Relaxed structures: Pt3Cd on amorphous HfSiO4

The learned potential PET-MAD made the oxide and the electrode by melting and quenching. DFT then relaxed the atoms toward forces of 0.1 eV/Å.

A periodic stack of oxide and electrode (Cd18Hf19O76Pt55Si19), relaxed in r2SCAN:
187
Lattice="10.5 0 0 0 10.5 0 0 0 27.6514" pbc="T T T"
Si 10.406 1.816 0.228
O 7.646 7.538 0.345
O 2.325 9.291 0.263
O 5.431 9.243 0.564
Hf 9.756 8.087 0.803
O 6.092 5.131 1.142
O 4.044 6.827 1.184
Hf 6.029 0.945 1.307
Si 6.737 8.575 1.256
O 3.49 4.19 1.357
O 0.278 6.597 1.45
O 3.88 0.967 1.542
O 7.614 9.927 1.517
Si 4.512 5.392 1.707
Hf 1.852 0.039 1.839
O 0.025 1.599 1.815
O 10.399 9.586 1.914
O 9.062 4.755 2.189
O 7.817 1.843 2.345
O 5.59 2.668 2.313
Hf 7.322 3.849 2.427
Hf 3.667 2.666 2.661
O 6.444 7.914 2.705
Si 9.979 5.977 2.76
O 8.93 7.325 2.84
Hf 9.107 0.446 3.006
O 2.445 9.122 3.007
O 4.56 5.339 3.328
O 2.111 1.353 3.405
Si 7.705 7.931 3.76
O 0.232 5.81 4.124
O 7.098 4.487 4.191
O 8.082 9.441 4.174
Si 2.853 8.783 4.541
O 4.001 2.333 4.62
O 4.029 7.656 4.561
O 9.737 1.094 4.684
Si 4.087 6.036 4.743
Si 2.852 1.231 4.914
O 7.408 6.987 5.013
O 3.408 10.21 5.124
O 2.716 5.411 5.237
Si 6.844 5.505 5.429
O 1.585 8.213 5.365
O 5.283 5.659 5.761
Hf 1.142 6.397 5.959
O 1.808 1.589 6.054
O 9.884 3.693 6.366
Hf 10.362 1.813 6.465
Cd 7.423 9.734 6.46
O 7.545 4.911 6.722
O 9.791 6.273 6.761
Si 9.111 4.869 7.186
Cd 4.898 3.542 8.217
Pt 8.898 0.584 8.262
Cd 3.406 0.911 8.31
Pt 6.184 0.663 8.448
Pt 2.125 3.858 8.577
Pt 2.058 6.597 8.565
Cd 10.078 7.807 8.736
O 9.079 4.558 8.758
Pt 4.699 6.119 8.984
Pt 4.737 8.891 8.976
Pt 0.792 1.459 9.088
Pt 7.494 8.84 9.071
Pt 1.928 9.261 9.322
Cd 7.896 2.798 9.527
Pt 8.292 6.122 10.044
Pt 10.041 10.039 10.391
Pt 5.293 2.089 10.468
Cd 0.429 5.205 10.505
Pt 2.626 2.344 10.761
Pt 3.187 4.956 10.792
Pt 6.126 4.685 10.889
Pt 6.096 7.441 10.898
Pt 3.319 7.662 10.914
Cd 3.75 10.323 11.199
Pt 6.5 10.162 11.252
Pt 8.624 8.191 11.58
Cd 10.396 2.045 11.804
Pt 8.715 4.247 12.013
Cd 1.199 9.043 12.295
Cd 7.105 2.15 12.381
Pt 4.497 3.376 12.719
Pt 8.842 10.494 12.801
Pt 1.748 3.818 12.853
Pt 4.636 6.154 12.853
Pt 2.02 6.468 12.85
Pt 9.937 6.416 13.035
Pt 2.31 1.104 13.115
Pt 7.248 6.326 13.129
Pt 4.997 0.784 13.515
Cd 5.634 8.67 13.45
Pt 8.778 2.372 14.422
Cd 8.585 8.338 14.647
Pt 0.387 10.452 14.571
Pt 3.547 4.794 14.914
Pt 0.815 7.858 14.85
Pt 7.271 0.223 14.952
Pt 0.77 2.57 14.95
Cd 6.134 3.128 15.002
Pt 0.856 5.223 15.006
Pt 3.524 7.427 14.975
Cd 8.591 5.021 15.135
Pt 3.233 10.038 15.119
Pt 3.447 2.193 15.32
Pt 5.981 5.91 15.489
Pt 5.771 8.557 16.217
Pt 5.284 0.657 16.595
Pt 9.414 0.729 16.685
Pt 9.701 3.317 17.061
Pt 7.808 7.16 17.052
Pt 1.437 10.413 17.075
Pt 9.909 8.649 17.235
Pt 4.758 3.913 17.291
Pt 10.166 5.936 17.281
Pt 7.267 2.219 17.37
Pt 1.818 2.538 17.432
Pt 2.24 5.023 17.363
Pt 1.829 7.576 17.397
Pt 4.33 6.619 17.535
Pt 3.752 9.332 17.76
Cd 7.453 9.882 17.993
Cd 7.256 4.769 18.235
Cd 4.008 1.645 18.702
Cd 1.432 9.234 19.471
O 6.422 6.201 19.986
O 7.18 9.119 20.269
O 4.598 0.165 20.705
Si 6.97 7.537 20.679
O 2.898 6.068 21.288
O 5.564 3.93 21.398
Hf 4.855 5.838 21.437
O 8.314 7.12 21.514
O 8.297 3.408 21.714
O 5.659 7.787 21.689
O 2.102 10.215 21.695
Si 3.511 0.494 21.819
Hf 6.202 9.969 21.827
O 0.371 6.761 21.872
O 9.967 9.247 21.906
O 6.728 1.397 21.981
Si 6.719 3.047 22.033
O 3.259 2.039 22.191
Si 1.636 5.811 22.245
Si 9.619 7.697 22.212
O 1.234 4.25 22.277
O 0.189 1.696 22.913
Hf 0.685 10.215 23.093
O 4.338 10.277 23.144
Hf 8.991 2.677 23.39
Hf 1.947 2.835 23.423
O 4.728 5.802 23.397
O 7.218 9.171 23.416
O 6.884 3.312 23.685
O 1.936 6.191 23.831
O 9.42 7.731 23.898
O 1.403 8.854 24.384
O 2.351 0.866 24.488
Si 3.931 0.341 24.646
Si 7.95 8.32 24.559
O 9.96 3.799 24.678
O 2.848 3.834 24.807
O 8.107 1.526 24.946
O 4.931 1.51 25.01
Hf 3.785 5.572 25.041
O 10.347 0.237 25.058
O 7.429 6.965 25.217
Hf 0.78 7.086 25.276
Hf 6.33 2.758 25.583
Si 8.905 0.372 25.776
O 8.19 9.42 25.769
O 3.691 9.711 25.785
O 5.382 4.48 25.961
Hf 1.581 10.035 26.145
Si 9.576 4.304 26.193
O 2.512 6.908 26.228
O 5.049 6.94 26.245
O 10.079 5.824 26.302
O 7.94 4.246 26.393
Hf 6.693 5.938 26.729
O 0.185 8.516 26.709
O 9.193 0.876 27.284
O 6.423 1.786 27.337
O 10.248 3.309 27.291
O 1.304 1.117 27.392
Hf 3.86 8.096 27.386

A periodic stack of oxide and electrode (Cd18Hf19O76Pt55Si19), relaxed in r2SCAN:
187
Lattice="10.5 0 0 0 10.5 0 0 0 27.2979" pbc="T T T"
Hf 9.95 4.646 0.008
O 1.504 4.508 0.113
O 2.695 10.147 0.326
O 5.193 0.633 0.426
O 8.966 0.948 0.415
O 3.945 5.1 0.498
O 1.637 7.38 0.474
Hf 5.686 9.149 0.654
O 3.281 2.479 0.787
O 7.521 8.701 0.921
Si 2.796 4.064 0.955
Hf 1.225 9.229 1.24
O 10.124 3.053 1.473
Hf 8.599 7.189 1.57
Si 9.83 1.493 1.671
O 5.726 3.638 1.84
O 0.636 0.618 2.031
Hf 4.919 1.914 2.004
O 9.581 5.38 1.964
O 6.927 6.141 1.998
O 4.912 8.708 2.39
O 2.632 4.191 2.541
O 10.059 8.362 2.568
Si 6.407 4.817 2.763
O 6.365 0.941 3.12
O 8.958 1.569 3.084
O 2.524 9.565 3.087
O 7.639 4.02 3.417
Hf 9.576 3.978 3.461
Si 3.908 8.835 3.603
O 3.878 1.673 3.698
Si 7.812 0.676 3.858
O 5.316 5.215 3.908
O 8.207 9.61 3.894
O 1.05 2.678 4.042
Si 1.94 4.074 3.975
Hf 1.692 0.703 4.105
O 0.781 5.19 4.109
Si 9.681 8.886 4.108
O 3.507 7.483 4.382
O 0.158 10.081 4.557
O 4.612 9.78 4.758
O 3.087 4.199 5.07
O 9.604 7.6 5.066
Hf 5.445 1.501 5.163
O 7.444 1.282 5.304
Si 4.627 4.677 5.267
O 9.292 4.434 5.412
O 2.471 0.204 5.842
O 5.412 3.36 5.766
Hf 10.464 6.01 5.987
Si 3.331 7.116 5.977
O 1.831 6.69 6.227
Si 3.826 9.942 6.247
O 4.477 5.962 6.29
O 4.903 0.506 6.814
O 3.722 8.457 6.843
Cd 8.663 3.168 7.199
Pt 0.977 3.655 7.785
Pt 9.908 5.792 8.524
Cd 8.391 8.073 8.659
Pt 2.583 1.691 8.822
Pt 0.036 1.475 8.935
Cd 5.052 5.982 8.91
Cd 5.235 1.106 9.009
Pt 2.09 5.678 9.056
Pt 7.97 1.328 9.181
Pt 6.522 3.558 9.368
Pt 3.931 3.665 9.905
Pt 9.112 3.66 9.893
Pt 0.584 7.676 9.926
Pt 7.64 5.854 10.106
Pt 3.29 7.691 10.187
Pt 9.613 9.926 10.223
Pt 1.826 10.008 10.326
Pt 1.259 3.58 10.445
Pt 6.984 9.792 10.417
Pt 4.431 9.871 10.95
Pt 5.796 7.53 11.152
Pt 3.218 1.687 11.477
Pt 0.361 1.353 11.613
Pt 5.626 4.873 11.614
Pt 8.744 7.769 11.552
Cd 6.509 2.007 11.655
Pt 2.77 5.527 11.696
Cd 10.338 5.517 11.785
Pt 9.039 2.98 12.412
Pt 1.731 7.928 12.442
Pt 9.74 9.795 12.987
Pt 1.651 3.501 13.088
Pt 7.022 9.129 13.126
Pt 2.049 10.467 13.182
Pt 4.801 0.629 13.333
Pt 4.377 8.493 13.305
Pt 4.405 3.304 13.39
Pt 7.214 6.409 13.374
Pt 4.311 5.933 13.735
Pt 7.012 3.854 13.965
Cd 10.032 7.2 14.084
Cd 7.861 1.149 14.171
Pt 0.123 1.617 14.263
Pt 9.629 4.437 14.517
Pt 2.312 7.16 14.946
Pt 2.9 1.875 15.176
Pt 2.612 4.516 15.347
Pt 0.592 9.525 15.315
Pt 8.512 9.281 15.406
Pt 3.231 9.674 15.408
Pt 5.801 7.322 15.493
Pt 5.872 9.953 15.477
Pt 5.628 2.15 15.551
Pt 5.463 4.734 16.05
Pt 8.269 6.346 16.056
Pt 0.502 3.018 16.421
Cd 8.147 3.557 16.727
Cd 0.471 5.75 16.713
Pt 1.694 0.58 17.254
Cd 9.588 0.75 17.264
Pt 1.832 8.254 17.309
Pt 4.321 0.85 17.549
Pt 7.02 1.007 17.488
Cd 3.483 6.049 17.508
Pt 4.598 8.509 17.572
Pt 7.258 8.715 17.614
Cd 2.747 3.102 17.866
Cd 9.771 8.101 17.891
Cd 6.44 6.218 18.173
Cd 5.603 3.176 18.379
Cd 2.92 9.701 19.334
Cd 5.921 10.088 19.534
O 0.293 1.357 20.409
O 1.075 9.248 20.63
O 10.236 4.032 20.764
O 4.858 3.175 21.05
O 7.715 5.012 21.115
O 9.892 6.663 21.065
Si 0.418 0.048 21.336
Si 0.467 2.711 21.342
O 2.114 2.909 21.402
Si 9.289 5.196 21.446
O 9.531 9.759 21.809
Si 3.626 2.56 21.918
Hf 6 4.545 22.022
Hf 0.52 7.894 22.103
O 3.79 0.969 22.213
O 4.763 5.998 22.375
O 2.546 8.383 22.548
O 1.268 0.249 22.75
O 10.204 2.193 22.69
O 1.388 6.156 22.986
O 9.51 5.078 23.068
O 3.907 3.37 23.33
O 7 0.335 23.529
Hf 3.352 6.792 23.493
Hf 8.614 9.642 23.534
Hf 3.211 10.088 23.49
O 7.373 8.109 23.614
O 6.757 4.122 23.748
O 1.215 3.73 23.882
Si 0.423 5.099 23.857
O 10.188 8.266 23.97
O 4.669 8.386 24.015
Hf 0.742 1.823 24.382
Si 6.151 8.033 24.665
O 9.475 0.389 24.949
O 4.721 0.606 24.929
Si 3.606 3.681 24.897
O 2.153 0.279 25.021
Si 6.335 0.431 24.979
O 3.395 5.309 25.007
O 2.242 7.58 25.196
O 6.17 6.567 25.345
O 0.146 5.613 25.366
O 2.53 2.625 25.513
Hf 6.523 4.608 25.599
O 6.481 9.381 25.668
O 4.943 3.378 25.781
O 7.261 1.468 25.852
O 9.991 2.569 25.906
Hf 0.319 7.704 25.89
Si 8.881 1.376 26.144
Hf 3.439 1.048 26.535
O 8.074 4.252 26.68
Hf 3.177 6.62 26.796
O 4.577 7.907 26.965
O 0.039 9.292 26.991
O 9.412 6.731 27.128

A periodic stack of oxide and electrode (Cd18Hf19O76Pt55Si19), relaxed in r2SCAN:
187
Lattice="10.5 0 0 0 10.5 0 0 0 27.0857" pbc="T T T"
Hf 7.894 2.009 0.106
Hf 1.144 1.873 0.324
O 3.162 5.085 0.384
O 9.762 1.701 0.631
Hf 0.085 6.473 0.818
Si 2.28 9.132 0.849
O 8.048 9.968 0.8
O 5.167 7.049 1.094
O 1.495 7.76 1.134
O 8.957 7.315 1.266
Si 5.147 8.653 1.264
O 1.323 10.38 1.452
O 3.665 9.142 1.676
Hf 4.231 5.566 1.895
O 2.217 2.418 1.973
O 0.203 4.851 1.983
O 7.477 2.536 2.101
O 4.726 3.473 2.255
Hf 8.271 8.73 2.497
O 6.13 9.044 2.483
Si 3.524 2.392 2.85
Si 6.292 3.395 2.832
O 6.476 5.045 2.801
O 4.42 1.075 2.961
Si 0.617 10.357 3.028
O 10.097 9.137 3.069
O 10.296 1.193 3.405
O 3.103 6.176 3.354
Si 10.458 4.83 3.573
O 8.846 4.673 3.837
O 7.807 7.22 3.765
O 7.667 0.052 3.877
Hf 8.491 1.816 4.004
Si 7.523 5.687 3.991
O 1.877 10.091 3.992
Hf 5.57 10.421 4.033
O 0.543 6.237 4.137
O 6.482 2.774 4.294
O 3.235 3.03 4.305
O 0.657 3.646 4.458
O 4.269 9.011 4.549
Si 2.097 6.386 4.629
Si 2.768 9.286 5.089
Si 2.072 3.589 5.312
O 6.858 5.327 5.392
O 2.165 7.802 5.373
O 2.381 5.158 5.666
O 5.343 0.565 5.851
O 8.412 2.32 5.9
O 2.812 10.174 6.438
Hf 6.907 3.676 6.483
O 2.18 2.63 6.588
Hf 3.926 1.53 6.907
O 5.116 3.109 6.887
Cd 5.077 9.107 7.276
Cd 9.091 1.233 7.794
Cd 7.804 8.003 7.885
Cd 10.133 5.613 8.017
Pt 5.586 6.549 8.278
Cd 1.762 9.862 8.637
Pt 7.518 4.816 8.762
Pt 6.898 10.491 8.998
Pt 9.603 9.497 9.238
Pt 4.134 0.661 9.322
Cd 2.067 2.908 9.297
Pt 9.666 3.34 9.4
Cd 6.175 2.571 9.616
Pt 5.076 8.622 9.921
Pt 9.063 6.962 10.087
Cd 3.519 6.302 10.152
Pt 0.975 7.917 10.473
Pt 0.823 5.191 10.561
Pt 8.729 1.154 10.659
Pt 6.527 6.65 10.803
Pt 7.645 9.152 11.236
Pt 2.977 9.438 11.313
Pt 0.5 10.438 11.32
Pt 0.46 2.602 11.547
Pt 5.59 4.363 11.511
Pt 8.312 4.652 11.514
Pt 3.097 1.622 11.553
Pt 5.54 0.319 11.692
Pt 2.925 4.218 11.966
Pt 7.221 2.322 12.478
Pt 10.029 6.683 12.478
Pt 2.287 6.796 12.591
Pt 4.986 8.253 12.614
Pt 7.531 7.316 13.161
Pt 4.671 2.858 13.538
Cd 10.431 4.313 13.625
Pt 4.861 5.859 13.635
Pt 1.925 10.254 13.583
Cd 9.58 1.438 13.67
Cd 9.974 9.067 13.678
Pt 7.337 10.27 13.714
Pt 1.913 2.464 13.839
Cd 7.375 4.702 14.175
Cd 4.548 0.148 14.272
Pt 2.695 5.009 14.859
Pt 0.562 6.709 14.862
Cd 3.059 8.061 14.944
Pt 6.778 2.071 15.131
Pt 5.909 7.884 15.125
Pt 8.592 7.42 15.561
Pt 1.02 0.788 15.801
Pt 5.177 4.259 15.849
Pt 3.417 2.303 15.968
Pt 9.318 4.866 16.145
Pt 8.978 10.127 16.078
Pt 1.083 3.427 16.346
Pt 9.273 2.188 16.353
Pt 6.246 10.236 16.41
Pt 3.588 10.447 17.042
Pt 6.618 6.107 17.171
Pt 1.103 5.886 17.316
Pt 3.725 5.968 17.337
Pt 7.421 3.59 17.424
Pt 10.336 8.273 17.397
Pt 2.418 8.168 17.573
Pt 5.027 8.247 17.594
Pt 5.39 1.901 17.691
Pt 7.694 8.485 17.875
Cd 1.089 10.486 18.345
Cd 7.82 0.856 18.407
Cd 2.733 3.526 18.493
Cd 8.98 6.082 18.577
Pt 5.283 4.367 18.673
O 1.573 4.758 20.225
O 0.905 7.781 20.383
Si 0.924 6.184 20.695
O 9.818 5.85 20.802
O 6.305 9.197 20.834
O 9.014 9.044 20.913
O 3.593 10.229 20.91
O 0.954 10.166 21.206
O 2.151 2.032 21.333
Si 0.071 8.797 21.376
Si 4.772 9.225 21.465
Si 2.328 0.456 21.642
O 4.282 7.701 21.57
Si 7.623 8.564 21.604
O 9.911 3.215 21.853
O 7.089 4.116 21.957
O 7.586 6.972 22.013
Hf 1.618 3.835 22.12
O 1.72 6.175 22.175
O 3.626 4.487 22.312
Hf 8.706 5.074 22.301
O 8.097 1.12 22.501
O 5.556 1.898 22.834
Si 9.302 2.089 22.88
Hf 5.387 3.801 22.936
O 10.418 8.157 22.864
O 4.968 9.835 22.966
Hf 3.792 6.554 23.108
O 7.42 9.079 23.167
O 2.453 0.337 23.335
O 0.035 1.138 23.33
O 0.104 4.98 23.515
Hf 6.574 0.477 23.634
O 5.581 5.723 23.646
O 2.479 8.115 23.79
O 1.931 2.874 24.006
Hf 0.869 6.865 24.041
Hf 6.913 7.251 24.129
Si 1.386 1.335 24.168
O 8.852 2.967 24.193
O 8.288 5.745 24.268
O 2.562 5.722 24.611
O 4.941 7.857 24.566
Hf 3.717 9.417 24.703
O 4.655 3.431 24.985
O 4.797 0.691 25.107
Hf 9.547 4.443 25.353
O 7.46 0.434 25.6
O 1.186 0.869 25.665
O 7.611 8.227 25.734
Hf 2.74 4.139 25.764
O 0.016 6.32 25.898
Si 4.693 2.069 25.962
O 0.821 3.679 26.35
O 2.678 9.29 26.398
Si 7.253 9.566 26.537
O 3.212 2.26 26.608
O 8.286 3.858 26.716
O 5.873 2.181 27.021
O 5.663 9.383 26.99

A periodic stack of oxide and electrode (Cd18Hf19O76Pt55Si19), relaxed in r2SCAN:
187
Lattice="10.5 0 0 0 10.5 0 0 0 26.786" pbc="T T T"
Hf 3.867 4.806 0
O 9.315 1.783 0.204
O 3.483 9.855 0.394
Hf 4.881 1.358 0.456
Si 0.37 1.597 0.597
O 6.66 2.224 0.595
O 9.918 6.42 0.612
O 0.723 0.024 0.764
Si 8.155 2.5 1.081
O 1.885 4.435 1.099
O 7.195 7.165 1.122
O 8.509 4.051 1.197
Hf 1.114 6.23 1.488
O 9.465 8.818 1.555
O 5.985 10.423 1.724
O 1.605 8.386 1.846
Si 3.172 9.12 1.819
O 3.585 1.851 1.867
O 4.13 4.881 2.039
Si 0.313 9.534 1.978
O 0.654 2.237 2.094
Hf 8.487 5.784 2.148
O 4.273 7.981 2.054
O 8.276 1.568 2.528
Hf 2.597 3.26 2.601
Si 6.827 0.735 2.832
O 3.047 10.135 3.05
O 10.332 5.722 3.058
Hf 5.85 8.143 3.294
O 0.217 10.274 3.39
O 7.541 4.702 3.519
O 5.955 1.817 3.594
Si 4.061 5.316 3.631
O 2.388 5.638 3.738
O 7.84 7.326 3.651
O 7.253 9.971 3.812
Hf 10.271 1.688 4.039
O 5.125 6.424 4.049
O 4.111 3.795 4.245
O 1.382 3.164 4.274
O 4.862 9.186 4.604
Si 3.475 10.039 4.636
O 9.483 3.552 4.848
Hf 0.669 4.978 4.865
Si 8.048 4.396 4.998
Si 8.584 7.417 5.111
O 10.122 7.886 5.128
O 3.657 1.037 5.272
O 9.089 0.324 5.413
Hf 5.418 2.392 5.41
O 2.311 9.216 5.382
Si 7.602 10.169 5.433
O 0.921 1.108 5.538
O 8.673 5.832 5.636
O 6.931 3.649 5.853
O 7.682 8.575 5.905
Hf 0.473 9.602 5.905
O 6.491 0.638 6.098
Hf 2.24 2.452 6.457
O 1.44 4.345 6.543
O 4.116 3.046 6.806
Cd 5.37 0.304 8.155
Pt 0.829 7.041 8.306
Pt 0.813 9.636 8.433
Pt 8.922 8.362 8.705
Cd 9.004 0.6 8.759
Pt 1.244 1.788 8.771
Pt 9.478 3.226 8.844
Pt 1.397 4.518 8.75
Pt 3.98 2.625 8.888
Cd 5.395 7.801 8.996
Cd 6.759 5.098 9.076
Pt 6.941 2.317 9.43
Pt 3.991 5.359 9.582
Pt 9.416 5.75 9.635
Pt 3.048 10.463 9.574
Pt 2.784 7.786 9.925
Pt 6.941 9.864 10.059
Pt 0.079 8.087 10.705
Pt 7.597 7.345 10.79
Pt 0.439 0.28 10.993
Pt 4.901 1.319 11.043
Pt 0.454 3.055 11.122
Pt 1.34 5.617 11.096
Pt 8.331 3.804 11.182
Pt 3.084 3.394 11.255
Pt 5.677 3.894 11.425
Pt 4.562 9.123 11.432
Pt 5.189 6.55 11.655
Pt 7.412 1.385 11.966
Pt 8.821 9.505 12.033
Cd 2.614 0.606 12.532
Pt 2.011 7.859 12.532
Pt 7.424 5.684 12.914
Pt 9.871 1.598 13.068
Pt 3.217 5.454 13.094
Cd 9.845 7.032 13.173
Pt 6.735 8.291 13.251
Pt 5.267 0.244 13.447
Pt 9.713 4.242 13.38
Pt 1.706 3.215 13.502
Pt 4.375 2.942 13.624
Pt 0.381 9.699 13.732
Pt 7.088 3.199 13.953
Pt 4.25 7.83 13.996
Pt 7.944 0.198 14.265
Cd 5.389 5.311 14.807
Cd 1.036 5.248 15.124
Pt 1.097 1.361 15.247
Pt 1.66 7.861 15.231
Pt 8.572 8.319 15.343
Cd 3.258 10.18 15.288
Pt 8.549 5.516 15.468
Pt 9.083 2.495 15.56
Pt 5.411 1.619 15.743
Pt 5.992 9.443 15.73
Cd 3.065 3.296 16.037
Pt 0.101 9.682 16.509
Pt 6.601 7.053 16.568
Pt 3.972 7.562 16.635
Pt 6.948 3.497 16.804
Cd 8.002 0.304 17.053
Cd 10.187 7.057 17.255
Pt 10.087 4.341 17.406
Pt 4.901 5.234 17.538
Pt 2.257 5.582 17.533
Pt 2.497 0.988 17.616
Pt 10.393 1.573 17.691
Cd 4.74 9.962 18.041
Cd 2.056 8.747 18.156
Cd 4.729 2.585 18.279
Cd 7.707 5.527 18.411
Cd 8.483 2.791 19.052
Cd 1.55 3.365 19.074
O 0.31 7.73 19.852
O 8.441 9.052 20.234
O 6.723 0.568 20.327
O 4.865 2.44 20.544
Si 9.884 8.721 20.827
Si 7.22 9.718 21.094
Si 6.217 1.856 21.205
O 1.899 2.707 21.244
O 0.759 5.25 21.19
Si 0.822 6.826 21.186
O 5.965 8.682 21.154
O 7.468 2.887 21.38
O 0.223 9.88 21.516
O 2.004 7.641 21.862
O 9.891 7.442 21.983
Hf 3.529 2.002 22.114
O 3.118 0.071 22.211
O 3.459 4.334 22.487
O 4.766 6.672 22.512
Si 5.84 7.876 22.571
O 7.746 10.096 22.562
O 5.659 1.507 22.707
Hf 1.345 4.029 22.718
Hf 1.696 9.458 22.812
O 7.29 7.257 22.856
Hf 7.563 3.495 23.311
Si 4.515 5.256 23.26
O 8.98 4.827 23.447
O 5.887 4.495 23.585
O 0.167 2.725 23.709
Hf 8.934 6.743 23.746
O 5.425 8.976 23.714
O 2.592 2.434 23.885
O 1.247 5.746 23.984
O 1.152 0.204 24.291
Hf 6.889 0.236 24.278
Si 1.216 1.795 24.538
O 7.711 1.995 24.491
O 2.607 8.167 24.452
O 3.749 5.69 24.7
Si 2.303 6.584 24.845
O 10.025 7.928 24.943
O 5.124 0.388 25.417
Hf 4.222 9.096 25.395
O 7.708 6.763 25.5
O 7.808 9.665 25.652
O 1.236 2.132 26.136
O 5.264 7.711 26.171
O 4.123 3.008 26.33
O 2.284 6.502 26.475
Si 6.437 6.662 26.528
Hf 8.879 8.252 26.492
O 5.8 5.226 26.66

A periodic stack of oxide and electrode (Cd18Hf19O76Pt55Si19), relaxed in r2SCAN:
187
Lattice="10.5 0 0 0 10.5 0 0 0 28.0042" pbc="T T T"
O 5.376 1.819 0.095
O 1.388 8.294 0.242
O 3.972 9.974 0.191
Hf 7.761 5.164 0.355
O 4.002 7.069 0.62
O 9.204 1.736 0.725
O 8.517 9.159 1.116
O 3.724 3.399 1.292
Si 5.272 2.787 1.363
O 6.334 4.021 1.403
Hf 0.307 5.469 1.495
O 2.42 5.36 1.774
Si 1.219 8.506 1.843
O 9.078 4.517 1.853
Hf 9.313 0.415 2.048
O 1.031 3.304 2.241
O 7.302 6.376 2.2
O 0.082 7.37 2.209
Si 4.097 7.582 2.226
O 0.614 9.982 2.237
Si 2.555 3.853 2.409
O 5.36 8.581 2.409
O 2.693 8.348 2.467
Hf 7.289 8.351 2.545
O 5.459 1.954 2.721
O 7.494 0.212 3.001
O 4.34 6.352 3.242
Hf 7.151 4.841 3.582
O 0.514 5.348 3.59
O 10.051 1.334 3.713
Si 6.712 1.495 3.676
O 7.716 2.802 3.729
Hf 10.072 3.51 3.837
O 3.147 3.554 3.864
O 8.379 8.031 4.104
Hf 10.062 6.992 4.428
O 0.82 8.509 4.36
Hf 0.881 10.424 4.508
O 2.726 0.512 4.565
O 8.81 5.051 4.586
O 6.002 1.112 5.06
O 6.003 5.28 5.061
O 3.714 8.245 5.116
O 0.916 3.234 5.278
Hf 4.304 6.307 5.26
Si 2.483 3.666 5.399
Hf 4.155 0.959 5.764
O 2.775 5.196 5.806
O 3.361 2.663 6.328
O 10.276 7.27 6.419
O 0.212 10.1 6.375
Si 3.561 8.548 6.699
Si 0.408 8.641 7.149
O 4.118 10.024 7.09
O 4.497 7.295 7.212
O 2.034 8.407 7.224
Cd 9.856 5.952 8.38
Cd 9.743 0.808 8.7
Cd 6.999 4.799 8.827
Cd 5.515 7.866 9.067
Pt 9.789 8.658 9.136
Pt 7.182 1.839 9.38
Pt 9.457 3.412 9.384
Pt 1.514 7.357 9.757
Pt 7.512 9.803 9.826
Cd 4.568 2.943 9.86
Pt 1.306 4.693 9.914
Pt 7.883 7.088 10.117
Pt 1.222 2.094 10.245
Pt 1.221 9.937 10.347
Pt 3.575 5.887 10.532
Pt 3.529 8.642 10.879
Pt 3.332 0.799 11.239
Pt 7.471 3.62 11.213
Pt 10.29 6.397 11.377
Pt 5.704 7.268 11.761
Pt 5.653 9.973 11.801
Pt 9.379 9.004 11.914
Cd 8.099 0.968 12.044
Cd 10.13 3.664 12.113
Cd 2.663 3.651 12.15
Pt 5.235 4.662 12.178
Pt 5.376 2.017 12.444
Pt 7.981 5.911 12.52
Pt 1.453 8.253 12.727
Cd 0.86 0.642 12.814
Pt 3.526 6.509 13.195
Pt 1.093 5.732 13.641
Pt 7.212 8.762 13.633
Cd 3.938 9.241 13.825
Pt 7.002 3.531 13.883
Pt 3.281 1.421 14.004
Pt 9.592 7.455 14.146
Pt 9.3 2.172 14.305
Pt 6.04 6.245 14.27
Pt 1.281 3.212 14.493
Pt 9.427 10.038 14.495
Pt 9.213 4.83 14.635
Cd 6.695 0.874 14.783
Cd 4.296 3.909 14.855
Cd 1.415 8.42 15.511
Pt 1.133 0.741 15.656
Pt 3.958 7.168 15.72
Pt 2.146 5.369 16.041
Pt 5.831 9.06 15.968
Pt 7.759 7.17 16.052
Cd 3.85 0.45 16.505
Pt 7.465 3.237 16.454
Pt 10.233 6.289 16.572
Pt 9.152 0.921 16.776
Pt 10.158 3.441 16.799
Pt 5.79 5.394 16.805
Pt 2.376 2.88 17.018
Pt 4.97 2.981 17.422
Pt 6.613 1.071 17.662
Pt 7.934 9.311 17.747
Pt 0.117 9.48 17.749
Pt 8.244 5.179 18.029
Pt 1.448 7.197 18.285
Pt 3.961 7.471 18.327
Pt 3.423 4.977 18.362
Pt 0.82 1.409 18.496
Pt 6.526 7.221 18.568
Pt 5.314 9.596 18.611
Pt 2.603 9.697 18.629
Cd 0.809 4.553 18.953
Cd 8.666 2.48 19.06
Cd 9.388 7.473 19.107
Cd 3.525 1.659 19.406
Hf 6.92 5.357 20.543
O 5.007 4.693 20.614
O 7.869 3.584 20.974
O 8.657 6.53 20.977
O 9.789 8.839 21.641
O 3.827 2.265 21.985
O 1.69 0.747 22.103
O 9.196 1.593 22.06
Si 9.46 7.326 22.127
Hf 3.978 4.237 22.199
Hf 10.387 0.079 22.335
Si 8.717 3.124 22.286
O 2.082 4.672 22.283
O 10.022 4.072 22.415
O 6.51 5.886 22.417
O 0.377 6.6 22.426
Si 3.02 1.169 22.913
Si 0.667 5.088 22.932
O 3.877 10.355 23.242
O 6.156 8.343 23.353
Si 6.95 6.96 23.517
O 8.557 7.263 23.467
O 7.805 3.253 23.619
O 6.488 0.962 23.668
O 4.49 4.766 24.026
O 10.482 10.184 24.22
O 2.662 1.952 24.308
Hf 5.453 9.927 24.29
Si 7.015 2.187 24.569
O 0.633 5.112 24.559
O 6.697 6.407 25.042
O 5.816 2.986 25.34
Si 4.758 4.187 25.493
O 8.046 1.581 25.647
Si 0.408 9.548 25.633
Si 2.317 2.378 25.826
O 10.353 7.966 25.789
O 1.998 9.504 25.831
O 5.052 0.341 25.981
O 0.734 2.471 26.044
O 4.884 8.12 26.027
O 7.404 8.805 25.998
O 3.19 3.786 26.055
Hf 0.582 6.076 26.231
Si 6.37 7.518 26.184
O 2.502 6.588 26.422
Hf 9.437 2.176 26.831
O 5.074 5.057 26.842
O 9.95 10.19 26.815
O 2.939 1.493 27.016
O 8.61 3.966 27.067
Hf 3.15 8.519 27.139
Si 4.365 0.778 27.341
Hf 8.878 8.401 27.271
O 7.052 6.987 27.587
O 1.183 4.837 27.698
Hf 3.262 5.295 27.812
O 9.572 6.431 27.817
